Relaxed structures from a DFT study of an adlayer of OH on Ni/Si-terminated NiSi(111)

They can include metastable forms and reference structures, such as a clean host or a free molecule. Learned potentials proposed many of the starting structures, and made any amorphous part.

A slab (H15Ni42O15Si48), relaxed in rev-vdW-DF2 with the first 51 atoms held:
120
Lattice="12.2077 0 0 -3.6401 9.4845 0 0 0 25" pbc="T T F"
Si 10.925 0.632 6
Si 5.643 3.794 6
Si 0.36 6.955 6
Ni 10.224 2.833 6.214
Ni 4.942 5.995 6.214
Ni -0.341 9.156 6.214
Si 5.426 0.475 6.349
Si 0.144 3.637 6.349
Si 7.069 6.798 6.349
Si 1.746 1.488 6.425
Si 8.671 4.65 6.425
Si 3.389 7.811 6.425
Ni 3.874 2.291 6.56
Ni -1.409 5.453 6.56
Ni 5.516 8.614 6.56
Si 8.455 1.331 6.774
Si 3.172 4.492 6.774
Si -2.11 7.654 6.774
Ni 6.365 2.25 7.511
Ni 1.083 5.412 7.511
Ni 8.008 8.573 7.511
Ni -0.119 1.743 7.78
Ni 6.806 4.905 7.78
Ni 1.523 8.066 7.78
Si 9.998 2.662 8.517
Si 4.716 5.824 8.517
Si -0.567 8.985 8.517
Ni 2.372 1.702 8.731
Ni 9.297 4.863 8.731
Ni 4.015 8.025 8.731
Si 6.102 0.357 8.942
Si 4.499 2.505 8.866
Si 0.82 3.518 8.942
Si -0.783 5.667 8.866
Si 7.745 6.68 8.942
Si 6.142 8.828 8.866
Ni 8.229 1.16 9.077
Ni 2.947 4.321 9.077
Ni -2.336 7.483 9.077
Si 0.603 0.2 9.291
Si 7.528 3.361 9.291
Si 2.246 6.522 9.291
Ni 10.721 1.119 10.028
Ni 5.438 4.28 10.028
Ni 0.156 7.441 10.028
Ni 4.236 0.612 10.296
Ni -1.046 3.773 10.296
Ni 5.879 6.934 10.296
Si 2.147 1.531 11.033
Si 9.072 4.692 11.033
Si 3.789 7.854 11.033
Ni 1.434 3.708 11.162
Ni 8.355 6.893 11.215
Ni 6.682 0.553 11.268
Si -1.711 7.634 11.431
Si 8.838 1.233 11.534
Si 5.138 2.368 11.461
Si 3.539 4.424 11.484
Si -0.055 5.541 11.486
Si 6.797 8.71 11.467
Ni -3.237 9.47 11.549
Ni 7.326 3.126 11.601
Si 6.684 5.352 11.622
Ni 2.107 6.298 11.58
Si -0.281 2.217 11.669
Si 1.301 8.504 11.749
Ni 9.717 3.082 12.51
Ni 4.569 6.212 12.552
Ni -0.892 9.37 12.625
Ni -1.909 5.768 12.808
Ni 3.315 2.527 13.074
Ni 4.977 8.795 13.08
Ni 1.15 4.7 13.329
Ni 5.898 2.231 13.627
Ni 7.568 8.601 13.581
Ni 11.566 1.575 13.691
Ni 6.721 4.829 13.7
Si 2.968 7.441 13.656
Si 4.547 4.269 13.893
Ni 1.158 8.893 13.852
Si -0.988 3.912 13.966
Si 8.586 6.636 14.047
Si 0.98 0.081 14.103
Si 8.06 2.839 14.146
Si 6.106 6.987 14.153
Si -0.572 7.151 14.206
Si 6.939 0.336 14.304
Si 1.333 2.662 14.263
O 0.618 5.973 14.71
Si 9.849 0.47 14.821
Si 4.24 1.642 15.024
O 7.637 4.048 15.286
H 1.333 6.323 15.306
O 2.912 6.906 15.329
O 9.05 2.004 15.392
O 4.155 4.71 15.479
H 3.637 5.582 15.546
O -1.341 3.892 15.648
H 8.251 4.791 15.648
O 4.274 0.07 15.703
H 9.749 2.678 15.72
O 8.743 6.237 15.702
O 1.293 0.04 15.778
O 5.793 6.89 15.807
O -1.084 7.347 15.787
H 3.114 7.713 15.886
O 1.259 2.785 15.977
H 9.675 6.436 15.996
H -1.437 8.252 16.028
O 3.304 9.47 16.011
H 5.565 5.987 16.109
H 1.158 0.911 16.218
H -0.535 3.696 16.179
H 5.036 0.008 16.33
H 7.831 0.085 16.442
H 2.149 2.804 16.408
H 4.081 3.381 16.386
O 6.061 9.405 16.398
O 3.942 2.398 16.481
H 6.216 8.435 16.495

A slab (H15Ni42O15Si48), relaxed in rev-vdW-DF2 with the first 51 atoms held:
120
Lattice="12.2077 0 0 -3.6401 9.4845 0 0 0 25" pbc="T T F"
Si 10.925 0.632 6
Si 5.643 3.794 6
Si 0.36 6.955 6
Ni 10.224 2.833 6.214
Ni 4.942 5.995 6.214
Ni -0.341 9.156 6.214
Si 5.426 0.475 6.349
Si 0.144 3.637 6.349
Si 7.069 6.798 6.349
Si 1.746 1.488 6.425
Si 8.671 4.65 6.425
Si 3.389 7.811 6.425
Ni 3.874 2.291 6.56
Ni -1.409 5.453 6.56
Ni 5.516 8.614 6.56
Si 8.455 1.331 6.774
Si 3.172 4.492 6.774
Si -2.11 7.654 6.774
Ni 6.365 2.25 7.511
Ni 1.083 5.412 7.511
Ni 8.008 8.573 7.511
Ni -0.119 1.743 7.78
Ni 6.806 4.905 7.78
Ni 1.523 8.066 7.78
Si 9.998 2.662 8.517
Si 4.716 5.824 8.517
Si -0.567 8.985 8.517
Ni 2.372 1.702 8.731
Ni 9.297 4.863 8.731
Ni 4.015 8.025 8.731
Si 6.102 0.357 8.942
Si 4.499 2.505 8.866
Si 0.82 3.518 8.942
Si -0.783 5.667 8.866
Si 7.745 6.68 8.942
Si 6.142 8.828 8.866
Ni 8.229 1.16 9.077
Ni 2.947 4.321 9.077
Ni -2.336 7.483 9.077
Si 0.603 0.2 9.291
Si 7.528 3.361 9.291
Si 2.246 6.522 9.291
Ni 10.721 1.119 10.028
Ni 5.438 4.28 10.028
Ni 0.156 7.441 10.028
Ni 4.236 0.612 10.296
Ni -1.046 3.773 10.296
Ni 5.879 6.934 10.296
Si 2.147 1.531 11.033
Si 9.072 4.692 11.033
Si 3.789 7.854 11.033
Ni 6.762 0.569 11.219
Ni 1.419 3.733 11.207
Ni 8.369 6.936 11.174
Si 5.242 2.38 11.354
Si -0.09 5.56 11.363
Ni 0.42 0.011 11.548
Si 3.596 4.38 11.486
Si -1.719 7.697 11.461
Si 6.819 8.714 11.453
Si 8.923 1.336 11.597
Ni 7.395 3.164 11.58
Ni 2.09 6.289 11.618
Si 6.634 5.364 11.656
Si 1.375 8.53 11.681
Si -0.407 2.198 11.775
Ni 4.495 6.216 12.522
Ni 9.776 3.215 12.74
Ni -1.859 5.686 12.802
Ni -0.879 9.384 12.84
Ni 3.509 2.392 12.899
Ni 5.009 8.841 12.959
Ni 6.033 2.119 13.433
Si 1.388 3.047 13.403
Si 8.224 6.284 13.371
Ni 0.677 5.349 13.472
Ni 7.57 8.511 13.582
Ni 6.439 4.777 13.721
Ni 1.383 7.98 13.756
Ni -0.58 1.792 13.914
Si -0.773 7.308 13.909
Si 2.78 6.028 14.001
Si 6.861 0.123 14.097
Si 7.987 2.893 14.13
Si 4.43 0.678 14.193
Si 5.85 6.972 14.161
Si 1.176 0.489 14.43
Si 4.623 3.631 14.508
Si 9.748 0.442 14.65
Si -1.336 4.155 14.73
O 8.858 8.659 15.14
O 3.387 4.786 15.161
O 0.214 4.782 15.338
O 2.31 7.017 15.332
O 8.792 1.85 15.368
O 7.546 4.064 15.384
H -2.722 7.942 15.423
O -1.157 7.291 15.573
O 11.145 2.677 15.731
H 2.9 7.745 15.709
H -1.645 6.443 15.836
O 5.499 6.799 15.788
O 3.321 9.313 15.83
O 4.312 0.707 15.89
H 9.506 2.314 15.9
H 6.791 3.72 15.945
H 8.987 4.842 15.87
O 9.971 4.958 15.939
H 0.161 5.607 15.865
O 1.742 1.065 15.981
H 3.744 5.22 15.972
O 5.061 3.265 16.122
H 3.343 0.764 16.155
O 6.19 9.305 16.248
H 6.145 0.156 16.272
H 4.89 2.307 16.315
H -0.297 2.783 16.329
H 5.81 7.617 16.261
H 8.998 0.069 16.702
H 1.268 0.56 16.669

A slab (H15Ni42O15Si48), relaxed in rev-vdW-DF2 with the first 51 atoms held:
120
Lattice="12.2077 0 0 -3.6401 9.4845 0 0 0 25" pbc="T T F"
Si 10.925 0.632 6
Si 5.643 3.794 6
Si 0.36 6.955 6
Ni 10.224 2.833 6.214
Ni 4.942 5.995 6.214
Ni -0.341 9.156 6.214
Si 5.426 0.475 6.349
Si 0.144 3.637 6.349
Si 7.069 6.798 6.349
Si 1.746 1.488 6.425
Si 8.671 4.65 6.425
Si 3.389 7.811 6.425
Ni 3.874 2.291 6.56
Ni -1.409 5.453 6.56
Ni 5.516 8.614 6.56
Si 8.455 1.331 6.774
Si 3.172 4.492 6.774
Si -2.11 7.654 6.774
Ni 6.365 2.25 7.511
Ni 1.083 5.412 7.511
Ni 8.008 8.573 7.511
Ni -0.119 1.743 7.78
Ni 6.806 4.905 7.78
Ni 1.523 8.066 7.78
Si 9.998 2.662 8.517
Si 4.716 5.824 8.517
Si -0.567 8.985 8.517
Ni 2.372 1.702 8.731
Ni 9.297 4.863 8.731
Ni 4.015 8.025 8.731
Si 6.102 0.357 8.942
Si 4.499 2.505 8.866
Si 0.82 3.518 8.942
Si -0.783 5.667 8.866
Si 7.745 6.68 8.942
Si 6.142 8.828 8.866
Ni 8.229 1.16 9.077
Ni 2.947 4.321 9.077
Ni -2.336 7.483 9.077
Si 0.603 0.2 9.291
Si 7.528 3.361 9.291
Si 2.246 6.522 9.291
Ni 10.721 1.119 10.028
Ni 5.438 4.28 10.028
Ni 0.156 7.441 10.028
Ni 4.236 0.612 10.296
Ni -1.046 3.773 10.296
Ni 5.879 6.934 10.296
Si 2.147 1.531 11.033
Si 9.072 4.692 11.033
Si 3.789 7.854 11.033
Ni 1.416 3.692 11.136
Ni 6.669 0.549 11.27
Ni 8.36 6.861 11.262
Si 5.101 2.381 11.399
Si 3.501 4.43 11.425
Si 6.825 8.712 11.422
Si 8.835 1.233 11.497
Si -0.033 5.526 11.54
Si -1.687 7.673 11.48
Ni 0.42 0.006 11.553
Ni 7.287 3.108 11.616
Ni 2.116 6.303 11.593
Si -0.302 2.22 11.679
Si 6.523 5.336 11.768
Si 1.279 8.507 11.76
Ni 9.713 3.08 12.506
Ni 4.55 6.196 12.525
Ni -0.847 9.482 12.627
Ni 3.295 2.618 13.033
Ni -1.731 5.855 12.977
Ni 4.987 8.817 13.008
Ni 8.155 5.094 13.202
Ni 1.299 4.589 13.351
Ni 5.825 1.998 13.506
Ni 7.601 8.66 13.533
Ni 11.585 1.595 13.717
Si 4.756 4.196 13.723
Si 2.994 7.316 13.752
Si 6.21 6.999 13.935
Ni 1.171 8.779 13.887
Si 7.881 2.802 14.036
Si -0.98 3.89 13.996
Si 1.037 0.076 14.117
Si 6.942 0.216 14.301
Si 1.357 2.602 14.323
Si 8.879 6.955 14.254
Si -0.256 6.953 14.393
Si 9.798 0.521 14.732
Si 4.14 1.539 14.903
O 0.844 5.695 14.886
O 7.737 4.215 15.004
O 8.918 2.039 15.302
H 6.828 4.412 15.352
O 5.004 4.511 15.353
H 1.639 6.015 15.409
O 3.107 6.75 15.376
O 5.989 6.807 15.572
O 4.287 0.048 15.735
H 9.576 2.731 15.657
O -1.383 3.906 15.664
H 5.331 6.1 15.795
O -2.344 9.478 15.833
H 4.605 3.76 15.928
O 8.852 6.853 15.928
O -0.692 7.263 15.976
H 3.127 7.551 15.957
O 3.299 9.46 16.011
O 1.323 2.709 16.052
H -0.923 8.204 16.141
H -0.603 3.698 16.224
H -2.891 8.743 16.205
H 5.087 0.056 16.319
O 3.935 2.472 16.312
H 9.656 6.421 16.286
H 6.186 8.424 16.322
O 6.019 9.4 16.298
H 7.84 0.055 16.421
H 1.113 1.797 16.378
H 2.969 2.689 16.465

A slab (H16Ni42O16Si48), relaxed in rev-vdW-DF2 with the first 51 atoms held:
122
Lattice="12.2077 0 0 -3.6401 9.4845 0 0 0 25" pbc="T T F"
Si 10.925 0.632 6
Si 5.643 3.794 6
Si 0.36 6.955 6
Ni 10.224 2.833 6.214
Ni 4.942 5.995 6.214
Ni -0.341 9.156 6.214
Si 5.426 0.475 6.349
Si 0.144 3.637 6.349
Si 7.069 6.798 6.349
Si 1.746 1.488 6.425
Si 8.671 4.65 6.425
Si 3.389 7.811 6.425
Ni 3.874 2.291 6.56
Ni -1.409 5.453 6.56
Ni 5.516 8.614 6.56
Si 8.455 1.331 6.774
Si 3.172 4.492 6.774
Si -2.11 7.654 6.774
Ni 6.365 2.25 7.511
Ni 1.083 5.412 7.511
Ni 8.008 8.573 7.511
Ni -0.119 1.743 7.78
Ni 6.806 4.905 7.78
Ni 1.523 8.066 7.78
Si 9.998 2.662 8.517
Si 4.716 5.824 8.517
Si -0.567 8.985 8.517
Ni 2.372 1.702 8.731
Ni 9.297 4.863 8.731
Ni 4.015 8.025 8.731
Si 6.102 0.357 8.942
Si 4.499 2.505 8.866
Si 0.82 3.518 8.942
Si -0.783 5.667 8.866
Si 7.745 6.68 8.942
Si 6.142 8.828 8.866
Ni 8.229 1.16 9.077
Ni 2.947 4.321 9.077
Ni -2.336 7.483 9.077
Si 0.603 0.2 9.291
Si 7.528 3.361 9.291
Si 2.246 6.522 9.291
Ni 10.721 1.119 10.028
Ni 5.438 4.28 10.028
Ni 0.156 7.441 10.028
Ni 4.236 0.612 10.296
Ni -1.046 3.773 10.296
Ni 5.879 6.934 10.296
Si 2.147 1.531 11.033
Si 9.072 4.692 11.033
Si 3.789 7.854 11.033
Ni 6.727 0.589 11.186
Ni 1.481 3.742 11.306
Si 8.844 1.396 11.375
Si -0.051 5.539 11.449
Ni 8.344 6.896 11.385
Si -1.718 7.659 11.441
Si 6.797 8.72 11.37
Ni 0.39 0.005 11.514
Si 5.184 2.396 11.463
Ni 7.298 3.199 11.604
Si 3.64 4.501 11.599
Ni 2.089 6.311 11.564
Si 6.588 5.381 11.72
Si 1.366 8.519 11.741
Si -0.386 2.208 11.762
Ni 4.587 6.349 12.459
Ni 3.362 2.46 12.739
Ni 9.585 3.033 12.739
Ni -0.89 9.396 12.676
Ni -1.865 5.81 12.798
Ni 4.93 8.965 12.762
Si 1.053 3.367 13.51
Ni 7.413 8.816 13.532
Si 6.731 0.591 13.551
Ni 5.652 2.605 13.777
Ni 6.422 5.03 13.827
Ni 0.646 5.561 13.757
Ni 1.761 8.062 13.846
Ni -0.63 1.874 13.872
Si 8.065 6.672 13.874
Si 0.871 0.215 14.01
Si -0.547 7.5 13.958
H 3.928 5.487 14.056
Si 4.325 0.726 14.156
Si 9.505 1.01 14.157
Si 7.755 3.184 14.205
Si 5.731 7.327 14.155
O 2.232 2.712 14.526
O 10.045 4.578 14.467
O 3.645 5.174 15.02
H 9.384 5.122 15.064
Si -0.656 4.427 15.222
H 2.638 3.052 15.366
Si 2.092 5.885 15.408
Si 4.92 3.979 15.479
O 8.625 6.35 15.484
O -1.091 7.525 15.575
O 1.23 0.241 15.675
O -0.542 2.813 15.742
O 2.515 7.488 15.701
O 3.914 0.618 15.783
H 2.085 0.716 15.845
H 9.382 6.924 15.752
O 5.242 7.55 15.786
H 3.493 7.645 15.844
H -1.515 8.398 15.837
O 9.258 0.928 15.854
O 8.045 3.284 15.878
H 8.383 2.428 16.24
H 5.527 9.48 16.161
H 4.107 1.427 16.313
H 5.525 6.769 16.329
H 11.025 2.48 16.402
O 5.837 4.939 16.523
O 3.903 3.148 16.564
H 6.764 4.606 16.589
H -0.9 6.135 16.601
O -0.788 5.156 16.718
O 1.947 5.134 16.889
H 3.44 3.728 17.209
H 1.015 5.092 17.207

A slab (H16Ni42O16Si48), relaxed in rev-vdW-DF2 with the first 51 atoms held:
122
Lattice="12.2077 0 0 -3.6401 9.4845 0 0 0 25" pbc="T T F"
Si 10.925 0.632 6
Si 5.643 3.794 6
Si 0.36 6.955 6
Ni 10.224 2.833 6.214
Ni 4.942 5.995 6.214
Ni -0.341 9.156 6.214
Si 5.426 0.475 6.349
Si 0.144 3.637 6.349
Si 7.069 6.798 6.349
Si 1.746 1.488 6.425
Si 8.671 4.65 6.425
Si 3.389 7.811 6.425
Ni 3.874 2.291 6.56
Ni -1.409 5.453 6.56
Ni 5.516 8.614 6.56
Si 8.455 1.331 6.774
Si 3.172 4.492 6.774
Si -2.11 7.654 6.774
Ni 6.365 2.25 7.511
Ni 1.083 5.412 7.511
Ni 8.008 8.573 7.511
Ni -0.119 1.743 7.78
Ni 6.806 4.905 7.78
Ni 1.523 8.066 7.78
Si 9.998 2.662 8.517
Si 4.716 5.824 8.517
Si -0.567 8.985 8.517
Ni 2.372 1.702 8.731
Ni 9.297 4.863 8.731
Ni 4.015 8.025 8.731
Si 6.102 0.357 8.942
Si 4.499 2.505 8.866
Si 0.82 3.518 8.942
Si -0.783 5.667 8.866
Si 7.745 6.68 8.942
Si 6.142 8.828 8.866
Ni 8.229 1.16 9.077
Ni 2.947 4.321 9.077
Ni -2.336 7.483 9.077
Si 0.603 0.2 9.291
Si 7.528 3.361 9.291
Si 2.246 6.522 9.291
Ni 10.721 1.119 10.028
Ni 5.438 4.28 10.028
Ni 0.156 7.441 10.028
Ni 4.236 0.612 10.296
Ni -1.046 3.773 10.296
Ni 5.879 6.934 10.296
Si 2.147 1.531 11.033
Si 9.072 4.692 11.033
Si 3.789 7.854 11.033
Ni 6.702 0.585 11.208
Ni 1.488 3.745 11.324
Ni 8.323 6.883 11.305
Si 8.847 1.373 11.425
Si 5.202 2.404 11.428
Si -0.093 5.542 11.417
Si -1.746 7.612 11.446
Si 6.773 8.711 11.387
Ni 2.08 6.293 11.531
Ni -3.255 9.47 11.508
Ni 7.338 3.155 11.557
Si 3.643 4.495 11.605
Si -0.327 2.205 11.695
Si 1.368 8.498 11.708
Si 6.582 5.365 11.783
Ni 4.558 6.354 12.487
Ni -0.846 9.354 12.616
Ni 9.699 3.111 12.736
Ni 3.404 2.418 12.757
Ni 4.885 8.961 12.814
Ni -1.947 5.732 12.882
Si 1.148 3.253 13.546
Ni 7.444 8.718 13.514
Ni 0.617 5.421 13.618
Ni 5.795 2.505 13.678
Ni 1.795 7.889 13.744
Ni -0.557 1.805 13.775
Si 0.901 0.108 13.948
Ni 6.37 5.113 13.915
Si -0.541 7.412 13.883
Si 4.434 0.639 14.044
Si 7.877 3.419 14.047
Si 8.27 6.583 14.043
Si 6.867 0.447 14.093
Si 9.594 1.005 14.072
H 3.99 5.418 14.155
Si 5.74 7.335 14.194
Si -1.142 4.276 14.607
O 2.295 2.749 14.691
O 3.638 4.966 15.026
H 2.037 1.919 15.192
Si 4.855 3.695 15.4
Si 1.999 5.547 15.352
O -0.829 7.676 15.549
O 1.275 0.381 15.569
O -0.707 2.852 15.557
O 2.347 7.183 15.605
O 4.191 0.517 15.739
O 8.242 3.525 15.713
O 8.487 6.606 15.706
O 7.016 0.25 15.793
O 9.435 1.135 15.773
O 5.22 7.46 15.789
H 3.265 7.45 15.879
H -1.904 9.075 15.945
H 8.632 2.671 16.034
H -1.039 6.797 15.977
H 0.151 9.129 15.982
H 8.669 0.611 16.133
H 10.799 2.366 16.052
O 5.951 4.832 16.058
O -1.475 5.17 16.066
H 9.127 5.941 16.051
H 6.146 0.356 16.235
H 6.83 4.421 16.284
H 5.551 6.691 16.309
H 4.033 2.034 16.607
O 4.171 3.005 16.736
H -1.038 4.735 16.824
O 1.695 4.878 16.827
H 2.277 4.128 17.067

A slab (H16Ni42O16Si48), relaxed in rev-vdW-DF2 with the first 51 atoms held:
122
Lattice="12.2077 0 0 -3.6401 9.4845 0 0 0 25" pbc="T T F"
Si 10.925 0.632 6
Si 5.643 3.794 6
Si 0.36 6.955 6
Ni 10.224 2.833 6.214
Ni 4.942 5.995 6.214
Ni -0.341 9.156 6.214
Si 5.426 0.475 6.349
Si 0.144 3.637 6.349
Si 7.069 6.798 6.349
Si 1.746 1.488 6.425
Si 8.671 4.65 6.425
Si 3.389 7.811 6.425
Ni 3.874 2.291 6.56
Ni -1.409 5.453 6.56
Ni 5.516 8.614 6.56
Si 8.455 1.331 6.774
Si 3.172 4.492 6.774
Si -2.11 7.654 6.774
Ni 6.365 2.25 7.511
Ni 1.083 5.412 7.511
Ni 8.008 8.573 7.511
Ni -0.119 1.743 7.78
Ni 6.806 4.905 7.78
Ni 1.523 8.066 7.78
Si 9.998 2.662 8.517
Si 4.716 5.824 8.517
Si -0.567 8.985 8.517
Ni 2.372 1.702 8.731
Ni 9.297 4.863 8.731
Ni 4.015 8.025 8.731
Si 6.102 0.357 8.942
Si 4.499 2.505 8.866
Si 0.82 3.518 8.942
Si -0.783 5.667 8.866
Si 7.745 6.68 8.942
Si 6.142 8.828 8.866
Ni 8.229 1.16 9.077
Ni 2.947 4.321 9.077
Ni -2.336 7.483 9.077
Si 0.603 0.2 9.291
Si 7.528 3.361 9.291
Si 2.246 6.522 9.291
Ni 10.721 1.119 10.028
Ni 5.438 4.28 10.028
Ni 0.156 7.441 10.028
Ni 4.236 0.612 10.296
Ni -1.046 3.773 10.296
Ni 5.879 6.934 10.296
Si 2.147 1.531 11.033
Si 9.072 4.692 11.033
Si 3.789 7.854 11.033
Ni 6.715 0.576 11.179
Ni 1.5 3.745 11.323
Si -0.036 5.535 11.372
Ni 8.326 6.887 11.433
Si 6.751 8.718 11.393
Si 8.853 1.39 11.451
Si 5.226 2.391 11.458
Ni 2.102 6.29 11.537
Si -1.733 7.613 11.45
Ni -3.256 9.464 11.521
Ni 7.343 3.163 11.576
Si 3.662 4.487 11.607
Si -0.334 2.198 11.701
Si 6.563 5.35 11.739
Si 1.373 8.512 11.701
Ni 4.562 6.36 12.483
Ni -0.841 9.348 12.601
Ni 3.417 2.421 12.744
Ni -1.855 5.66 12.734
Ni 9.68 3.129 12.834
Ni 4.843 8.989 12.842
Si 1.161 3.256 13.535
Ni 7.405 8.804 13.513
Ni 0.591 5.398 13.611
Ni 1.902 7.939 13.717
Ni -0.556 1.799 13.79
Ni 5.753 2.586 13.758
Si 8.074 6.594 13.845
Ni 6.337 5.082 13.868
Si -0.435 7.395 13.865
Si 0.943 0.165 13.98
Si 4.428 0.654 14.041
Si 6.871 0.558 14.146
Si 9.562 1.047 14.126
Si 7.844 3.421 14.142
H 3.927 5.46 14.132
Si 5.706 7.351 14.199
O 2.297 2.575 14.546
Si -1.142 4.155 14.559
O 3.585 5.052 15.025
Si 1.947 5.668 15.322
O 8.82 6.819 15.305
H 2.725 2.796 15.447
Si 4.843 3.819 15.477
O -0.684 7.538 15.525
O 1.274 0.123 15.625
O -0.512 2.818 15.574
H 9.509 6.135 15.591
O 2.371 7.272 15.622
O 4.114 0.46 15.695
O 6.976 0.348 15.841
O 9.448 1.147 15.835
O 5.196 7.453 15.804
H -1.537 7.979 15.774
H 2.109 0.594 15.852
O 8.148 3.478 15.856
O -1.834 4.907 15.92
H 3.313 7.483 15.87
H 0.236 8.995 15.879
H 8.502 2.59 16.139
H 8.745 0.559 16.209
H 11.049 2.364 16.159
H 9.565 4.384 16.182
H 6.088 0.406 16.258
H 5.496 6.669 16.324
H 6.715 4.435 16.535
O 5.795 4.793 16.474
O 3.795 3.035 16.551
O 1.692 4.941 16.795
H 0.795 4.584 16.926
H 3.332 3.655 17.155

A slab (H16Ni42O16Si48), relaxed in rev-vdW-DF2 with the first 51 atoms held:
122
Lattice="12.2077 0 0 -3.6401 9.4845 0 0 0 25" pbc="T T F"
Si 10.925 0.632 6
Si 5.643 3.794 6
Si 0.36 6.955 6
Ni 10.224 2.833 6.214
Ni 4.942 5.995 6.214
Ni -0.341 9.156 6.214
Si 5.426 0.475 6.349
Si 0.144 3.637 6.349
Si 7.069 6.798 6.349
Si 1.746 1.488 6.425
Si 8.671 4.65 6.425
Si 3.389 7.811 6.425
Ni 3.874 2.291 6.56
Ni -1.409 5.453 6.56
Ni 5.516 8.614 6.56
Si 8.455 1.331 6.774
Si 3.172 4.492 6.774
Si -2.11 7.654 6.774
Ni 6.365 2.25 7.511
Ni 1.083 5.412 7.511
Ni 8.008 8.573 7.511
Ni -0.119 1.743 7.78
Ni 6.806 4.905 7.78
Ni 1.523 8.066 7.78
Si 9.998 2.662 8.517
Si 4.716 5.824 8.517
Si -0.567 8.985 8.517
Ni 2.372 1.702 8.731
Ni 9.297 4.863 8.731
Ni 4.015 8.025 8.731
Si 6.102 0.357 8.942
Si 4.499 2.505 8.866
Si 0.82 3.518 8.942
Si -0.783 5.667 8.866
Si 7.745 6.68 8.942
Si 6.142 8.828 8.866
Ni 8.229 1.16 9.077
Ni 2.947 4.321 9.077
Ni -2.336 7.483 9.077
Si 0.603 0.2 9.291
Si 7.528 3.361 9.291
Si 2.246 6.522 9.291
Ni 10.721 1.119 10.028
Ni 5.438 4.28 10.028
Ni 0.156 7.441 10.028
Ni 4.236 0.612 10.296
Ni -1.046 3.773 10.296
Ni 5.879 6.934 10.296
Si 2.147 1.531 11.033
Si 9.072 4.692 11.033
Si 3.789 7.854 11.033
Ni 6.731 0.577 11.193
Si 8.855 1.379 11.431
Si 5.247 2.386 11.387
Ni 1.481 3.726 11.386
Si 0.016 5.508 11.388
Ni 8.34 6.897 11.449
Si 6.789 8.731 11.393
Si 3.629 4.473 11.516
Ni 2.116 6.287 11.545
Si -1.704 7.58 11.466
Ni -3.218 9.444 11.513
Ni 7.338 3.175 11.59
Si 6.643 5.37 11.701
Si 1.395 8.503 11.698
Si -0.373 2.2 11.775
Ni 4.541 6.33 12.487
Ni -0.834 9.343 12.604
Ni 3.373 2.377 12.662
Ni -1.749 5.639 12.706
Ni 9.591 3.015 12.842
Ni 4.887 8.958 12.823
H 4.661 4.924 13.21
Ni 7.469 8.778 13.533
Ni 5.619 2.464 13.663
Si 1.488 3.086 13.733
Ni 0.828 5.324 13.699
Ni 6.234 4.937 13.788
Si 7.902 6.548 13.831
Si -0.423 7.322 13.801
Ni 1.805 7.91 13.751
Ni -0.48 1.917 13.918
Si 0.974 0.28 13.958
Si 6.843 0.482 14.113
Si 4.372 0.602 14.08
Si 9.631 1.008 14.111
Si 7.638 3.166 14.221
Si 5.684 7.343 14.225
O 10.113 4.462 14.381
H 9.428 5.052 14.936
Si 4.269 3.566 15.153
Si -0.584 4.389 15.174
O 8.703 6.24 15.31
O 2.559 2.927 15.357
O 3.792 5.165 15.39
O -1.094 7.416 15.358
Si 2.226 5.739 15.452
H 9.481 6.836 15.471
O 1.375 0.166 15.611
O 2.235 7.384 15.647
H -1.472 8.322 15.617
O 3.965 0.488 15.718
O 6.902 0.194 15.822
H 2.239 0.619 15.833
O -0.481 2.804 15.788
O 9.503 1 15.869
O 7.93 3.269 15.884
O 5.375 7.477 15.863
H 2.807 8.142 16.008
H 9.91 0.185 16.231
H 7.813 0.357 16.155
H 2.152 3.361 16.167
H 4.966 6.666 16.228
H 4.457 1.126 16.286
H 8.483 2.552 16.258
H 10.993 2.481 16.355
H -0.949 6.136 16.479
O 4.851 3.021 16.629
O -0.851 5.161 16.63
H 5.832 3.05 16.663
O 1.805 5.011 16.905
H 0.861 5.124 17.169
